Relaxed crystal structures

FeClF2 (C2221), relaxed in r2SCAN+U:
{"group": "C222_1", "cell": {"a": 4.922, "b": 9.933, "c": 4.807}, "sites": [["Fe", "4b", 0, 0.1759, 0.25], ["Cl", "4a", 0.2231, 0, 0], ["F", "8c", 0.2035, 0.6987, 0.9915]]}

MnFeF5 (C2221), relaxed in r2SCAN+U:
{"group": "C222_1", "cell": {"a": 4.978, "b": 14.552, "c": 4.806}, "sites": [["Fe", "4b", 0, 0.0906, 0.25], ["Mn", "4b", 0, 0.3149, 0.25], ["F", "4a", 0.1537, 0, 0], ["F", "8c", 0.1661, 0.8056, 0.9655], ["F", "8c", 0.6979, 0.8999, 0.988]]}

Fe3O2F5 (C2221), relaxed in r2SCAN+U:
{"group": "C222_1", "cell": {"a": 4.709, "b": 20.697, "c": 4.578}, "sites": [["Fe", "4b", 0, 0.0674, 0.25], ["Fe", "4b", 0, 0.3664, 0.25], ["Fe", "4b", 0, 0.2034, 0.25], ["O", "8c", 0.191, 0.8595, 0.9687], ["F", "4a", 0.1545, 0, 0], ["F", "8c", 0.6808, 0.9296, 0.0157], ["F", "8c", 0.6812, 0.7838, 0.0439]]}

Fe3O2F5 (C2221), relaxed in r2SCAN+U:
{"group": "C222_1", "cell": {"a": 4.639, "b": 21.217, "c": 4.561}, "sites": [["Fe", "4b", 0, 0.064, 0.25], ["Fe", "4b", 0, 0.3557, 0.25], ["Fe", "4b", 0, 0.2236, 0.25], ["F", "8c", 0.1795, 0.8639, 0.9609], ["F", "4a", 0.1614, 0, 0], ["F", "8c", 0.6869, 0.9258, 0.0175], ["O", "8c", 0.6964, 0.7903, 0.0394]]}

Fe3O2F5 (C2), relaxed in r2SCAN+U:
{"group": "C2", "cell": {"a": 20.413, "b": 4.769, "c": 4.647, "beta": 90.65}, "sites": [["Fe", "4c", 0.0668, 0.99, 0.2538], ["Fe", "4c", 0.214, 0.9547, 0.2118], ["Fe", "4c", 0.3613, 0.0383, 0.281], ["O", "4c", 0.141, 0.8201, 0.4406], ["O", "4c", 0.2865, 0.1667, 0.0594], ["F", "4c", 0.1398, 0.1805, 0.0147], ["F", "4c", 0.287, 0.7997, 0.467], ["F", "4c", 0.0725, 0.6876, 0.9677], ["F", "4c", 0.075, 0.3155, 0.5006], ["F", "2a", 0, 0.1495, 0], ["F", "2b", 0, 0.8414, 0.5]]}

FeClF2 (P42/mnm), relaxed in r2SCAN:
{"group": "P4_2/mnm", "cell": {"a": 4.891, "c": 10.076}, "sites": [["Fe", "4e", 0, 0, 0.179], ["Cl", "4f", 0.2235, 0.2235, 0], ["F", "8j", 0.2218, 0.2218, 0.2992]]}
